Relaxed structures: In(101) on TaN-ended TaN(0001) (ε-TaN structure)

The metal film is strained to fit the substrate, and the learned potential PET-MAD placed it. DFT then relaxed the substrate's upper half and the film's two nearest planes, with the rest of the film rigid.

The strained film alone (28 In atoms), relaxed in r2SCAN+rVV10:
28
Lattice="7.7835 4.4938 0 -7.7835 4.4938 0 0 0 28.8257" pbc="T T F"
In 0.58 4.691 15.346
In 2.884 7.304 15.303
In 1.72 1.541 15.36
In -1.574 2.127 15.381
In 3.971 4.075 15.386
In -2.748 5.4 15.392
In -0.491 7.873 15.353
In -0.043 0.813 17.965
In 2.182 3.399 17.981
In -1.132 4.031 17.967
In -4.49 4.656 17.978
In 4.388 5.987 18.001
In 1.05 6.608 17.96
In -2.256 7.233 17.985
In 0.333 2.74 20.484
In -3.003 3.381 20.484
In -6.339 4.023 20.484
In 5.892 4.665 20.484
In 2.557 5.307 20.484
In -0.779 5.949 20.484
In -4.115 6.591 20.484
In 1.671 1.58 23.183
In -1.665 2.222 23.183
In 3.895 4.148 23.183
In 0.559 4.79 23.183
In -2.776 5.432 23.183
In 2.783 7.358 23.183
In -0.553 8 23.183

The substrate's slab alone (27 N and 27 Ta atoms), relaxed in r2SCAN+rVV10:
54
Lattice="7.7835 4.4938 0 -7.7835 4.4938 0 0 0 28.8257" pbc="T T F"
Ta -2.594 1.499 5.5
Ta 2.595 1.499 5.5
Ta -5.191 2.997 5.5
Ta -0.002 2.997 5.5
Ta 5.187 2.997 5.5
Ta 0.001 5.993 5.5
Ta 0 0.001 6.877
N -1.014 1.757 6.923
N -3.609 2.737 6.92
N 1.579 2.737 6.92
N -5.755 4.495 6.921
Ta -2.595 4.495 6.877
N -0.566 4.495 6.921
Ta 2.594 4.495 6.877
N 4.623 4.495 6.921
N -3.609 6.251 6.923
N 1.58 6.251 6.923
N -1.015 7.231 6.92
Ta -2.595 1.498 8.369
Ta 2.595 1.498 8.369
Ta -5.189 2.996 8.369
Ta 0 2.996 8.369
Ta 5.189 2.996 8.369
Ta 0 5.992 8.369
Ta -2.596 4.493 9.749
Ta 2.594 4.493 9.749
Ta 7.783 4.493 9.749
N -1.015 1.756 9.811
N -3.61 2.736 9.812
N 1.579 2.736 9.812
N -5.756 4.493 9.812
N -0.567 4.493 9.812
N 4.622 4.493 9.812
N -3.609 6.25 9.811
N 1.58 6.25 9.811
N -1.015 7.23 9.812
Ta 2.593 1.497 11.384
Ta -0.002 2.995 11.384
Ta 5.187 2.995 11.384
Ta -0.002 5.991 11.384
Ta 5.187 5.991 11.384
Ta 2.593 7.489 11.384
N -0.967 1.669 12.567
N -3.562 2.821 12.567
N 1.627 2.821 12.567
N -5.856 4.492 12.567
Ta -2.597 4.492 12.564
N -0.668 4.492 12.567
Ta 2.592 4.492 12.564
N 4.521 4.492 12.567
Ta 7.781 4.492 12.564
N -3.561 6.163 12.567
N 1.628 6.163 12.567
N -0.967 7.315 12.567

The strained film alone (28 In atoms), relaxed in r2SCAN+rVV10:
28
Lattice="7.7835 4.4938 0 -7.7835 4.4938 0 0 0 28.8257" pbc="T T F"
In -1.384 1.765 15.167
In 4.176 3.69 15.167
In 0.84 4.332 15.167
In -2.496 4.975 15.167
In -5.831 5.617 15.167
In 3.064 6.901 15.167
In -0.272 7.542 15.167
In 0.096 0.486 17.769
In 2.32 3.054 17.769
In -1.016 3.696 17.769
In -4.352 4.338 17.769
In 4.543 5.622 17.769
In 1.208 6.264 17.769
In -2.128 6.906 17.769
In 0.42 2.452 20.275
In -2.915 3.094 20.275
In -6.251 3.736 20.275
In 5.98 4.378 20.275
In 2.644 5.02 20.275
In -0.692 5.662 20.275
In -4.027 6.304 20.275
In 1.759 1.293 22.975
In -1.577 1.935 22.975
In 3.983 3.861 22.975
In 0.647 4.503 22.975
In -2.689 5.145 22.975
In 2.871 7.071 22.975
In -0.465 7.713 22.975
